Relaxed surfaces of HfZrO4 (I41/a)

Miller indices refer to the conventional cell with roughly a = 5.1 Å, c = 10.4 Å. A slab's termination, or an adsorbate's site, needn't be the most stable one. Unless it was free, the lattice is the bulk crystal's, which may come from another functional.

A (114) slab (10 Hf, 40 O and 10 Zr atoms), relaxed in r2SCAN:
60
Lattice="7.1783 0 0 3.5892 8.873 0 0 0 26.152" pbc="T T F"
O 1.785 0.083 7.37
O 5.397 0.061 7.373
Zr 3.595 0.488 8.206
Hf 7.177 0.509 8.234
O 3.625 2.546 8.291
O 7.156 2.56 8.281
Zr 1.787 3.188 9.51
Hf 5.382 3.173 9.514
O 5.401 5.445 9.545
O 8.953 5.467 9.548
O 1.772 1.162 9.657
O 5.415 1.151 9.666
O 3.604 8.055 9.881
O 7.17 8.061 9.913
O 3.59 3.841 10.411
O 7.175 3.827 10.424
Zr 3.591 6.079 10.444
Hf 7.173 6.077 10.463
Hf 1.798 0.219 11.418
Zr 5.378 0.213 11.439
O 1.811 2.615 11.7
O 5.365 2.617 11.695
O 5.388 7.07 11.684
O 8.971 7.055 11.702
O 3.575 0.766 12.249
O 7.193 0.789 12.227
O 3.587 5.341 12.402
O 7.181 5.345 12.397
Zr 7.178 3.242 12.541
Hf 3.589 3.27 12.542
Zr 5.384 6.198 13.611
Hf 8.973 6.17 13.61
O 1.796 4.099 13.75
O 5.381 4.095 13.755
O 5.369 8.651 13.925
O 8.987 8.674 13.903
O 3.591 2.385 14.45
O 7.174 2.37 14.468
O 3.573 6.825 14.452
O 7.197 6.823 14.457
Hf 7.175 0.348 14.734
Zr 3.595 0.354 14.713
Zr 1.792 3.36 15.708
Hf 5.389 3.363 15.689
O 5.387 5.613 15.728
O 8.972 5.599 15.741
O 5.392 1.379 16.239
O 1.78 1.385 16.271
O 3.612 8.278 16.495
O 7.147 8.289 16.486
O 3.609 3.973 16.604
O 7.161 3.995 16.607
Zr 3.597 6.251 16.642
Hf 7.18 6.267 16.638
Hf 1.796 0.058 17.918
Zr 5.378 0.079 17.946
O 5.406 6.88 17.871
O 8.937 6.894 17.861
O 3.575 0.506 18.779
O 7.188 0.484 18.782

A (114) slab (10 Hf, 40 O and 10 Zr atoms), relaxed in r2SCAN with the first 24 atoms held:
60
Lattice="7.1783 0 0 3.5892 8.873 0 0 0 24.9558" pbc="T T F"
Zr 1.795 3.147 10.896
Hf 5.384 3.147 10.896
O 1.794 1.085 11.127
O 5.384 1.1 11.116
O 5.393 5.529 11.122
O 8.964 5.529 11.121
O 3.598 3.749 11.725
O 7.169 3.749 11.724
O 3.59 8.193 11.719
O 7.178 8.178 11.73
Zr 3.589 6.131 11.95
Hf 7.178 6.131 11.95
Hf 1.795 0.243 13.005
Zr 5.384 0.243 13.005
O 1.803 2.625 13.231
O 5.375 2.626 13.231
O 5.384 7.069 13.226
O 8.973 7.055 13.236
O 3.58 0.846 13.834
O 7.187 0.845 13.835
O 3.589 5.275 13.84
O 7.179 5.289 13.829
Hf 3.589 3.228 14.06
Zr 7.178 3.228 14.06
O 1.812 2.893 6.84
O 5.373 2.92 6.836
Zr 7.186 3.362 7.647
O 3.56 5.417 7.64
O 7.218 5.406 7.646
Hf 3.589 3.38 7.678
Zr 5.378 6.081 8.887
Hf 8.975 6.07 8.878
O 5.368 8.377 8.941
O 8.989 8.356 8.937
O 1.821 4.065 9.108
O 5.361 4.069 9.108
O 3.596 2.118 9.38
O 7.174 2.118 9.396
Zr 3.591 0.099 9.841
Hf 7.175 0.102 9.847
O 3.587 6.695 9.768
O 7.18 6.698 9.761
Zr 5.382 6.275 15.115
Hf 8.976 6.272 15.108
O 5.382 8.549 15.195
O 8.975 8.552 15.187
O 1.799 4.256 15.56
O 5.377 4.256 15.576
O 3.612 2.305 15.848
O 7.152 2.309 15.848
O 3.573 6.891 16.019
O 7.195 6.871 16.015
Zr 3.595 0.293 16.069
Hf 7.176 0.304 16.078
O 1.755 0.969 17.31
O 5.413 0.957 17.316
Zr 1.787 3.012 17.309
Hf 5.384 2.994 17.277
O 3.6 3.455 18.12
O 7.161 3.481 18.116

A (001) slab (4 Hf, 16 O and 4 Zr atoms), relaxed in r2SCAN with the first 8 atoms held:
24
Lattice="5.0758 0 0 0 5.0758 0 0 0 24.8726" pbc="T T F"
Zr 0 0 11.132
Hf 2.538 2.538 11.132
O 1.276 1.275 12.157
O 3.8 3.801 12.157
O 3.8 1.263 12.715
O 1.276 3.813 12.715
Hf 2.538 0 13.74
Zr 0 2.538 13.74
O 3.828 1.287 7.553
O 1.248 3.789 7.553
Zr 2.538 0 8.439
Hf 0 2.538 8.537
O 1.29 1.248 9.42
O 3.786 3.828 9.42
O 3.848 1.322 10.162
O 1.228 3.754 10.162
O 1.228 1.216 14.71
O 3.848 3.86 14.71
O 3.786 1.29 15.453
O 1.29 3.786 15.453
Hf 0 0 16.336
Zr 2.538 2.538 16.434
O 1.248 1.251 17.32
O 3.828 3.825 17.32

A (112) slab (8 Hf, 32 O and 8 Zr atoms), relaxed in r2SCAN:
48
Lattice="6.3311 0 0 0 7.1783 0 0 0 25.6796" pbc="T T F"
O 6.304 3.643 7.597
O 6.299 7.109 7.597
O 3.496 1.812 7.797
O 3.485 5.364 7.796
Hf 4.43 3.596 8.421
Zr 4.413 7.164 8.397
Zr 1.178 1.804 8.544
Hf 1.108 5.383 8.533
O 2.039 3.595 9.097
O 2.047 7.175 9.082
O 5.63 1.805 9.342
O 5.598 5.367 9.372
O 4.195 0.017 10.488
O 4.197 3.567 10.493
O 1.428 1.783 10.75
O 1.421 5.398 10.74
Zr 2.308 3.593 11.334
Hf 2.324 7.177 11.322
Hf 5.414 1.797 11.396
Zr 5.421 5.382 11.426
O 6.307 0.012 11.967
O 6.317 3.577 11.967
O 3.541 1.784 12.243
O 3.532 5.393 12.253
O 2.114 3.6 13.437
O 2.122 7.169 13.427
O 5.668 1.807 13.713
O 5.679 5.372 13.713
Zr 0.234 0.002 14.253
Zr 3.346 1.791 14.346
Hf 0.241 3.587 14.284
Hf 3.33 5.385 14.357
O 4.226 3.601 14.93
O 4.233 7.164 14.94
O 1.458 1.816 15.187
O 1.459 5.367 15.191
O 0.057 0.017 16.307
O 0.024 3.579 16.338
O 3.615 1.789 16.583
O 3.607 5.387 16.598
Hf 4.546 0.001 17.147
Zr 4.476 3.58 17.135
Hf 1.225 1.788 17.259
Zr 1.241 5.398 17.283
O 2.169 0.019 17.883
O 2.158 3.572 17.882
O 5.682 1.741 18.083
O 5.686 5.453 18.083

A (101) slab (6 Hf, 24 O and 6 Zr atoms), relaxed in r2SCAN:
36
Lattice="5.0758 0 0 -2.5379 5.8002 0 0 0 28.4372" pbc="T T F"
O 3.194 2.614 7.562
Zr 4.42 1.179 8.243
O 0.907 5.134 8.282
O -1.724 5.465 8.5
Hf 2.258 3.699 8.943
O 0.733 2.304 9.295
O 3.466 1.371 9.948
Hf -0.355 5.557 9.969
O -1.509 3.86 10.552
O 1.038 4.356 10.904
Zr -0.145 2.384 11.344
O 1.026 0.554 11.437
O 3.854 0.902 12.402
Zr 2.404 4.88 12.484
O 1.223 2.808 12.928
O -1.301 3.354 13.109
Hf 2.531 1.471 13.771
O 1.203 0.018 14.1
O 1.335 5.043 14.337
Hf 0.007 3.591 14.666
O 3.839 1.708 15.328
O 1.315 2.253 15.51
Zr 0.134 0.181 15.954
O -1.316 4.159 16.035
O 1.512 4.507 17
Zr 2.682 2.677 17.093
O 1.5 0.706 17.533
O 4.047 1.201 17.885
O -0.929 3.691 18.489
Hf 0.355 5.305 18.468
O 1.805 2.758 19.142
Hf 0.28 1.362 19.494
O 1.724 5.397 19.937
Zr 3.194 3.883 20.195
O -0.907 5.728 20.155
O -0.656 2.447 20.875
